Relaxed structures: Fm-3m KCl(100) on Fd-3m Gd2Ti2O7(100)

5 cells of KCl(100) on 2 of Gd2Ti2O7(100), with [031] along [001]; the film is strained by +2.7% and +2.7% in the plane and −0.5% along its normal. The learned potential PET-MAD placed the film on the substrate, for up to three pairs of terminations. DFT then relaxed up to 6 Å on each side of the interface, with the rest of the substrate held and the rest of the film rigid, and the same atoms of each slab alone.

The interface (30 Cl, 32 Gd, 30 K, 112 O and 32 Ti atoms), relaxed in r2SCAN+rVV10:
236
Lattice="7.1646 7.1646 0 -7.1646 7.1646 0 0 0 53.76" pbc="T T F"
O -1.652 2.291 7.187
O -1.652 9.455 7.187
Ti -1.786 3.554 8.442
Gd -1.412 7.601 8.439
Gd 5.752 7.601 8.439
Ti -1.786 10.718 8.442
O -0.809 5.143 8.924
O -0.809 12.307 8.924
O -3.425 3.996 9.042
O 3.74 3.996 9.042
O -3.28 7.293 9.341
O 3.885 7.293 9.341
O 1.277 2.473 9.467
O 1.277 9.637 9.467
O -1.568 2.273 9.715
O -1.568 9.438 9.715
O 0.007 0.127 10.072
O 0.008 7.291 10.072
Gd -3.907 9.218 10.305
Gd 3.258 9.218 10.305
Ti 0.162 1.99 10.747
Ti -0.111 5.514 10.697
Gd -3.611 5.621 10.702
Gd 3.554 5.621 10.702
Ti 0.162 9.154 10.747
Ti -0.111 12.679 10.697
O 0 3.735 11.598
O 0 10.9 11.598
O -1.573 5.749 11.731
O 5.591 5.749 11.731
O -5.646 5.792 11.669
O 1.519 5.792 11.669
O -3.599 3.656 11.856
O 3.566 3.656 11.856
O -5.59 8.737 11.926
O 1.574 8.737 11.926
O -1.327 1.506 12.081
O -1.327 8.671 12.081
O -3.592 7.155 12.475
O 3.573 7.155 12.475
Gd -1.804 3.546 13.127
Gd -1.804 10.711 13.127
Gd 1.836 3.604 13.191
Ti -5.33 7.201 13.191
Ti 1.835 7.201 13.191
Ti -1.779 7.288 13.17
Ti 5.386 7.288 13.17
Gd 1.836 10.768 13.191
O 0 0 13.956
O 0 7.165 13.956
O 0 3.582 14.424
O -5.043 5.704 14.424
O -2.122 5.704 14.424
O 2.122 5.704 14.424
O 5.043 5.704 14.424
O -5.043 8.625 14.424
O -2.122 8.625 14.424
O 2.122 8.625 14.424
O 5.043 8.625 14.424
O 0 10.747 14.424
O -3.582 3.582 14.891
O 3.582 3.582 14.891
Gd 0 1.791 15.69
Ti -3.582 5.373 15.69
Gd 0 5.373 15.69
Ti 3.582 5.373 15.69
Ti -3.582 8.956 15.69
Gd 0 8.956 15.69
Ti 3.582 8.956 15.69
Gd 0 12.538 15.69
O -3.582 7.165 16.489
O 3.582 7.165 16.489
O 0 0 16.957
O -2.122 2.122 16.957
O 2.122 2.122 16.957
O -5.043 5.043 16.957
O -2.122 5.043 16.957
O 2.122 5.043 16.957
O 5.043 5.043 16.957
O 0 7.165 16.957
O -2.122 9.286 16.957
O 2.122 9.286 16.957
O 0 3.582 17.424
O 0 10.747 17.424
Ti -1.791 3.582 18.223
Ti 1.791 3.582 18.223
Gd -5.373 7.165 18.223
Gd -1.791 7.165 18.223
Gd 1.791 7.165 18.223
Gd 5.373 7.165 18.223
Ti -1.791 10.747 18.223
Ti 1.791 10.747 18.223
O -3.582 3.582 19.022
O 3.582 3.582 19.022
O -1.461 2.122 19.49
O 1.46 2.122 19.49
O -1.46 5.043 19.49
O 1.46 5.043 19.49
O -3.582 7.165 19.49
O 3.582 7.165 19.49
O -1.46 9.286 19.49
O 1.46 9.286 19.49
O -1.461 12.207 19.49
O 1.46 12.207 19.49
O 0 0 19.957
O 0 7.165 19.957
Ti 0 1.791 20.756
Gd -3.582 5.373 20.756
Ti 0 5.373 20.756
Gd 3.582 5.373 20.756
Gd -3.582 8.956 20.756
Ti 0 8.956 20.756
Gd 3.582 8.956 20.756
Ti 0 12.538 20.756
O 0 3.582 21.555
O 0 10.747 21.555
O -1.46 1.461 22.023
O 1.46 1.461 22.023
O -3.582 3.582 22.023
O 3.582 3.582 22.023
O -5.704 5.704 22.023
O -1.46 5.704 22.023
O 1.461 5.704 22.023
O 5.704 5.704 22.023
O -1.46 8.625 22.023
O 1.46 8.625 22.023
O -3.582 7.165 22.491
O 3.582 7.165 22.491
Ti 5.392 7.129 23.249
Gd -1.77 3.591 23.282
Gd 1.778 3.639 23.295
Ti -5.373 7.046 23.283
Ti -1.783 7.143 23.255
Ti 1.788 7.062 23.291
Gd -1.766 10.733 23.297
Gd 1.795 10.81 23.343
O -0.017 7.149 24.049
O -0.019 14.297 24.012
O -4.967 5.71 24.451
O -2.067 5.671 24.508
O 2.16 5.717 24.476
O 5.085 5.669 24.536
O 0.003 3.574 24.573
O -5.142 8.639 24.612
O -0.001 10.727 24.604
O -2.063 8.629 24.722
O 5.098 8.592 24.733
O 2.015 8.654 24.695
O -3.591 10.691 24.894
O 3.628 10.692 24.918
Gd 0 1.614 25.693
Ti -3.721 8.909 25.702
Ti 3.496 8.892 25.737
Ti -3.393 5.28 25.838
Ti 3.74 5.259 25.825
Gd -0.02 8.783 25.777
Gd -0.155 5.342 25.941
Gd -0.187 12.444 26.035
O -3.591 7.175 26.408
O 3.553 7.122 26.485
O 2.082 4.883 26.914
O 2.125 12.162 26.888
O -2.185 11.955 27.011
O -2.138 5.025 27.056
O -6.872 7.163 27.129
O 0.363 7.138 27.2
O -0.066 3.288 27.338
O -4.543 9.354 27.358
O 3.052 9.54 27.436
O 0.194 10.466 27.395
Ti 1.509 3.576 28.095
Ti 1.794 10.832 28.142
Gd -5.007 6.992 28.159
Gd 2.239 6.766 28.295
K -1.944 2.116 29.176
O 1.466 4.864 29.373
K -1.022 6.157 29.377
K -1.411 11.009 29.399
O 1.737 12.165 29.364
Cl 0.932 1.618 30
Cl 1.379 8.922 29.974
Cl 4.216 6.416 30.285
Cl -2.949 8.277 30.29
Cl -2.02 4.178 31.333
K 2.52 3.804 31.43
K -4.439 5.843 31.503
Cl -1.294 11.602 34.066
K 0.029 0.253 34.226
Cl 1.72 3.039 34.224
K -1.264 4.43 34.207
Cl 0.204 7.268 34.249
K -2.579 8.687 34.206
K 1.603 10.075 34.182
K 3.104 6.054 34.268
Cl 4.446 8.786 34.339
Cl -4.29 5.959 34.385
K 1.606 3.029 37.338
Cl -1.26 4.462 37.338
K -4.126 5.895 37.338
Cl 3.039 5.895 37.338
Cl -6.991 7.328 37.338
K 0.173 7.328 37.338
Cl -2.693 8.761 37.338
K 4.472 8.761 37.338
Cl 1.606 10.194 37.338
K -1.26 11.627 37.338
Cl 1.606 3.029 40.443
K -1.26 4.462 40.443
Cl -4.126 5.895 40.443
K 3.039 5.895 40.443
K -6.991 7.328 40.443
Cl 0.173 7.328 40.443
K -2.693 8.761 40.443
Cl 4.472 8.761 40.443
K 1.606 10.194 40.443
Cl -1.26 11.627 40.443
K 1.615 3.041 43.554
Cl -1.261 4.456 43.551
K -4.117 5.907 43.554
Cl 3.038 5.889 43.551
Cl -6.992 7.322 43.551
K 0.182 7.34 43.554
Cl -2.694 8.755 43.551
K 4.481 8.772 43.554
Cl 1.605 10.188 43.551
K -1.251 11.638 43.554
K -1.259 4.463 46.635
K 3.04 5.896 46.635
K -6.99 7.329 46.635
K -2.692 8.762 46.635
K 1.607 10.195 46.635
Cl 1.605 3.029 46.656
Cl -4.127 5.895 46.656
Cl 0.172 7.328 46.656
Cl 4.471 8.761 46.656
Cl -1.261 11.627 46.656

The strained slab of Fm-3m KCl(100) alone (30 Cl and 30 K atoms), relaxed in r2SCAN+rVV10:
60
Lattice="7.1646 7.1646 0 -7.1646 7.1646 0 0 0 28.8" pbc="T T F"
Cl -1.262 4.456 6.635
Cl 3.035 5.895 6.64
Cl -6.99 7.323 6.641
Cl -2.693 8.756 6.649
Cl 1.602 10.193 6.638
K 1.607 3.02 6.67
K -4.123 5.891 6.667
K 0.178 7.325 6.658
K 4.475 8.762 6.668
K -1.26 11.627 6.672
Cl 1.603 3.031 9.74
K -1.259 4.463 9.736
Cl -4.129 5.897 9.739
K 3.037 5.902 9.74
K -6.987 7.329 9.738
Cl 0.172 7.328 9.736
K -2.691 8.768 9.728
Cl 4.47 8.765 9.74
K 1.605 10.193 9.735
Cl -1.265 11.629 9.741
Cl 0.171 0.173 12.847
K 1.604 3.039 12.847
Cl -1.262 4.472 12.847
K -4.128 5.905 12.847
Cl 3.037 5.905 12.847
K 0.171 7.338 12.847
Cl -2.695 8.771 12.847
K 4.47 8.771 12.847
Cl 1.604 10.204 12.847
K -1.262 11.637 12.847
K 0.171 0.173 15.952
Cl 1.604 3.039 15.952
K -1.262 4.472 15.952
Cl -4.128 5.905 15.952
K 3.037 5.905 15.952
Cl 0.171 7.338 15.952
K -2.695 8.771 15.952
Cl 4.47 8.771 15.952
K 1.604 10.204 15.952
Cl -1.262 11.637 15.952
K 1.613 3.051 19.063
Cl -1.263 4.466 19.06
K -4.119 5.916 19.063
Cl 3.036 5.899 19.06
Cl -6.994 7.332 19.06
K 0.18 7.349 19.063
Cl -2.696 8.765 19.06
K 4.479 8.782 19.063
Cl 1.603 10.197 19.06
K -1.253 11.648 19.063
K 0.172 0.174 22.144
K -1.261 4.473 22.144
K 3.038 5.906 22.144
K -2.694 8.771 22.144
K 1.605 10.204 22.144
Cl 1.603 3.039 22.165
Cl -4.129 5.905 22.165
Cl 0.17 7.338 22.165
Cl 4.469 8.771 22.165
Cl -1.263 11.636 22.165

The interface (30 Cl, 32 Gd, 30 K, 112 O and 32 Ti atoms), relaxed in r2SCAN+rVV10:
236
Lattice="7.1646 7.1646 0 -7.1646 7.1646 0 0 0 53.76" pbc="T T F"
O -2.132 5.145 6.942
O 5.033 5.145 6.942
O -2.135 9.179 6.946
O 5.03 9.179 6.946
Ti -2.216 3.58 7.851
Gd -1.688 7.16 7.861
Gd 5.477 7.16 7.861
Ti -2.216 10.744 7.851
O 3.422 3.583 8.979
O 3.422 10.748 8.979
O -3.311 7.164 9.192
O 3.854 7.164 9.192
O -1.302 2.287 9.262
O -1.3 4.877 9.26
O -1.302 9.452 9.262
O -1.3 12.042 9.26
O -0.029 7.164 9.689
O 7.136 7.164 9.689
Gd -3.489 5.367 10.358
Gd 3.675 5.367 10.358
Gd -3.487 8.965 10.356
Gd 3.678 8.965 10.356
Ti -0.191 1.732 10.537
Ti -0.192 5.425 10.54
Ti -0.191 8.897 10.537
Ti -0.192 12.59 10.54
O 0.037 3.582 11.315
O 0.037 10.747 11.315
O -5.589 5.686 11.478
O 1.576 5.686 11.478
O -5.588 8.645 11.478
O 1.577 8.645 11.478
O -3.544 3.581 11.722
O -1.533 5.698 11.723
O 5.631 5.698 11.723
O -1.532 8.631 11.724
O 5.633 8.631 11.724
O -3.544 10.746 11.722
O -3.558 7.163 12.236
O 3.606 7.163 12.236
Gd 1.781 3.582 12.848
Ti -5.279 7.165 12.826
Ti 1.885 7.165 12.826
Gd 1.781 10.747 12.848
Gd -1.816 3.583 12.966
Gd -1.816 10.747 12.966
Ti -1.77 7.165 13.068
Ti 5.394 7.165 13.068
O 0 0 13.715
O 0 7.165 13.715
O 0 3.582 14.183
O -5.043 5.704 14.183
O -2.122 5.704 14.183
O 2.122 5.704 14.183
O 5.043 5.704 14.183
O -5.043 8.625 14.183
O -2.122 8.625 14.183
O 2.122 8.625 14.183
O 5.043 8.625 14.183
O 0 10.747 14.183
O -3.582 3.582 14.65
O 3.582 3.582 14.65
Gd 0 1.791 15.449
Ti -3.582 5.373 15.449
Gd 0 5.373 15.449
Ti 3.582 5.373 15.449
Ti -3.582 8.956 15.449
Gd 0 8.956 15.449
Ti 3.582 8.956 15.449
Gd 0 12.538 15.449
O -3.582 7.165 16.248
O 3.582 7.165 16.248
O 0 0 16.716
O -2.122 2.122 16.716
O 2.122 2.122 16.716
O -5.043 5.043 16.716
O -2.122 5.043 16.716
O 2.122 5.043 16.716
O 5.043 5.043 16.716
O 0 7.165 16.716
O -2.122 9.286 16.716
O 2.122 9.286 16.716
O 0 3.582 17.183
O 0 10.747 17.183
Ti -1.791 3.582 17.982
Ti 1.791 3.582 17.982
Gd -5.373 7.165 17.982
Gd -1.791 7.165 17.982
Gd 1.791 7.165 17.982
Gd 5.373 7.165 17.982
Ti -1.791 10.747 17.982
Ti 1.791 10.747 17.982
O -3.582 3.582 18.781
O 3.582 3.582 18.781
O -1.461 2.122 19.249
O 1.46 2.122 19.249
O -1.46 5.043 19.249
O 1.46 5.043 19.249
O -3.582 7.165 19.249
O 3.582 7.165 19.249
O -1.46 9.286 19.249
O 1.46 9.286 19.249
O -1.461 12.207 19.249
O 1.46 12.207 19.249
O 0 0 19.716
O 0 7.165 19.716
Ti 0 1.791 20.515
Gd -3.582 5.373 20.515
Ti 0 5.373 20.515
Gd 3.582 5.373 20.515
Gd -3.582 8.956 20.515
Ti 0 8.956 20.515
Gd 3.582 8.956 20.515
Ti 0 12.538 20.515
O 0 3.582 21.314
O 0 10.747 21.314
O -1.46 1.461 21.782
O 1.46 1.461 21.782
O -3.582 3.582 21.782
O 3.582 3.582 21.782
O -5.704 5.704 21.782
O -1.46 5.704 21.782
O 1.461 5.704 21.782
O 5.704 5.704 21.782
O -1.46 8.625 21.782
O 1.46 8.625 21.782
O -3.582 7.165 22.25
O 3.582 7.165 22.25
Ti -5.362 7.157 22.928
Ti 1.79 7.173 22.909
Gd 1.758 3.597 23.005
Gd 1.78 10.768 23.047
Gd -1.789 3.597 23.116
Ti -1.709 7.191 23.139
Ti 5.429 7.179 23.114
Gd -1.784 10.728 23.104
O -7.149 7.169 23.71
O 0.021 7.165 23.746
O -5.112 8.656 24.241
O 0.045 3.615 24.285
O 2.047 5.725 24.274
O 2.058 8.614 24.266
O 0.028 10.746 24.289
O -5.145 5.693 24.355
O -2.018 8.662 24.437
O -2.004 5.686 24.483
O 5.115 5.726 24.468
O 5.151 8.645 24.468
O -3.561 3.583 24.644
O -3.534 10.785 24.698
Ti -3.755 8.943 25.41
Ti -3.689 5.417 25.462
Ti 3.365 5.456 25.48
Ti 3.401 8.896 25.453
Gd 0.089 1.776 25.613
Gd -0.033 12.621 25.578
Gd 0.095 5.402 25.664
Gd 0.164 9.001 25.716
O -3.561 7.216 26.174
O 3.572 7.172 26.303
O -4.836 9.458 26.741
O 2.278 9.464 26.695
O 2.23 4.925 26.754
O -6.733 7.166 26.774
O -0.208 3.553 26.999
O -4.337 4.856 27.007
O 0.232 7.182 26.952
O -0.018 10.864 26.997
Ti 1.321 3.508 28.09
Gd -4.97 7.224 28.11
Ti 1.51 10.906 28.115
Gd 1.798 7.121 28.389
O 1.302 12.448 29.015
O 1.401 2.023 29.063
O 1.366 4.988 29.12
O 1.492 9.374 29.077
Cl -3.086 7.697 30.104
K -1.485 5.285 31.202
Cl 1.219 7.113 31.242
K -0.017 10.05 31.173
K 2.378 3.796 31.288
Cl 5.117 5.465 31.306
K -6.3 6.718 31.348
K 3.973 8.51 31.532
Cl -0.42 2.462 31.657
Cl 2.826 11.329 31.67
Cl 2.542 3.954 34.445
K 5.364 5.445 34.422
K 1.131 6.894 34.43
Cl -0.363 9.746 34.378
Cl -1.686 5.524 34.456
Cl -6.053 6.885 34.482
K -3.186 8.274 34.488
K -0.355 2.588 34.581
Cl 3.941 8.295 34.566
K 2.572 11.208 34.571
Cl -0.325 2.582 37.59
K 2.541 4.015 37.59
K -1.758 5.448 37.59
Cl 5.407 5.448 37.59
K -6.056 6.881 37.59
Cl 1.108 6.881 37.59
Cl -3.191 8.314 37.59
K 3.974 8.314 37.59
K -0.325 9.747 37.59
Cl 2.541 11.18 37.59
K -0.325 2.582 40.695
Cl 2.541 4.015 40.695
Cl -1.758 5.448 40.695
K 5.407 5.448 40.695
Cl -6.056 6.881 40.695
K 1.108 6.881 40.695
K -3.191 8.314 40.695
Cl 3.974 8.314 40.695
Cl -0.325 9.747 40.695
K 2.541 11.18 40.695
Cl -0.331 2.581 43.803
K 2.552 4.024 43.805
Cl 5.401 5.447 43.803
K -1.746 5.457 43.805
K -6.045 6.89 43.805
Cl 1.102 6.88 43.803
Cl -3.197 8.313 43.803
K 3.985 8.323 43.805
K -0.313 9.756 43.805
Cl 2.535 11.179 43.803
K -0.324 2.583 46.886
Cl 2.541 4.014 46.907
Cl -1.758 5.447 46.907
K 5.407 5.449 46.886
Cl -6.057 6.88 46.907
K 1.109 6.882 46.886
K -3.19 8.315 46.886
Cl 3.974 8.313 46.907
Cl -0.325 9.746 46.907
K 2.542 11.181 46.886
